Relaxed structures: YRuIn3

In YRuIn3, one Ru atom in 6 was replaced by Co or Pt. All runs used one cell of 30 atoms, in which the atoms and the lattice relaxed.

YRuIn3 (Pm-3m), relaxed in HSE06:
{"group": "Pm-3m", "cell": {"a": 6.819}, "sites": [["In", "1b", 0.5, 0.5, 0.5], ["In", "8g", 0.2177, 0.2177, 0.2177], ["Ru", "3d", 0, 0, 0.5], ["Y", "3c", 0, 0.5, 0.5]]}

Co substituting for Ru in YRuIn3 (Pm-3m), 1 in 6, relaxed in r2SCAN:
{"group": "I4/mmm", "cell": {"a": 9.682, "c": 13.55}, "sites": [["Co", "2a", 0, 0, 0], ["In", "4c", 0, 0.5, 0], ["In", "16n", 0, 0.2165, 0.1386], ["In", "16n", 0, 0.217, 0.3578], ["Ru", "2b", 0, 0, 0.5], ["Ru", "8f", 0.25, 0.25, 0.25], ["Y", "4d", 0, 0.5, 0.25], ["Y", "8h", 0.2471, 0.2471, 0.5]]}

Co substituting for Ru in YRuIn3 (Pm-3m), 1 in 6, relaxed in PBEsol:
{"group": "I4/mmm", "cell": {"a": 9.602, "c": 13.429}, "sites": [["Co", "2a", 0, 0, 0], ["In", "4c", 0, 0.5, 0], ["In", "16n", 0, 0.217, 0.1382], ["In", "16n", 0, 0.2177, 0.3581], ["Ru", "2b", 0, 0, 0.5], ["Ru", "8f", 0.25, 0.25, 0.25], ["Y", "4d", 0, 0.5, 0.25], ["Y", "8h", 0.2471, 0.2471, 0.5]]}

Co substituting for Ru in YRuIn3 (Pm-3m), 1 in 6, relaxed in HSE06:
{"group": "I4/mmm", "cell": {"a": 9.666, "c": 13.515}, "sites": [["Co", "2a", 0, 0, 0], ["In", "4c", 0, 0.5, 0], ["In", "16n", 0, 0.2163, 0.1383], ["In", "16n", 0, 0.2166, 0.3573], ["Ru", "2b", 0, 0, 0.5], ["Ru", "8f", 0.25, 0.25, 0.25], ["Y", "4d", 0, 0.5, 0.25], ["Y", "8h", 0.2463, 0.2463, 0.5]]}

Pt substituting for Ru in YRuIn3 (Pm-3m), 1 in 6, relaxed in r2SCAN:
{"group": "I4/mmm", "cell": {"a": 9.692, "c": 13.639}, "sites": [["In", "4c", 0, 0.5, 0], ["In", "16n", 0, 0.2168, 0.3589], ["In", "16n", 0, 0.2201, 0.142], ["Pt", "2a", 0, 0, 0], ["Ru", "2b", 0, 0, 0.5], ["Ru", "8f", 0.25, 0.25, 0.25], ["Y", "4d", 0, 0.5, 0.25], ["Y", "8h", 0.2479, 0.2479, 0.5]]}

Pt substituting for Ru in YRuIn3 (Pm-3m), 1 in 6, relaxed in PBEsol:
{"group": "I4/mmm", "cell": {"a": 9.608, "c": 13.531}, "sites": [["In", "4c", 0, 0.5, 0], ["In", "16n", 0, 0.2175, 0.3593], ["In", "16n", 0, 0.2206, 0.1418], ["Pt", "2a", 0, 0, 0], ["Ru", "2b", 0, 0, 0.5], ["Ru", "8f", 0.25, 0.25, 0.25], ["Y", "4d", 0, 0.5, 0.25], ["Y", "8h", 0.2483, 0.2483, 0.5]]}

Pt substituting for Ru in YRuIn3 (Pm-3m), 1 in 6, relaxed in HSE06:
{"group": "I4/mmm", "cell": {"a": 9.675, "c": 13.611}, "sites": [["In", "4c", 0, 0.5, 0], ["In", "16n", 0, 0.2166, 0.3588], ["In", "16n", 0, 0.2201, 0.1421], ["Pt", "2a", 0, 0, 0], ["Ru", "2b", 0, 0, 0.5], ["Ru", "8f", 0.25, 0.25, 0.25], ["Y", "4d", 0, 0.5, 0.25], ["Y", "8h", 0.2474, 0.2474, 0.5]]}
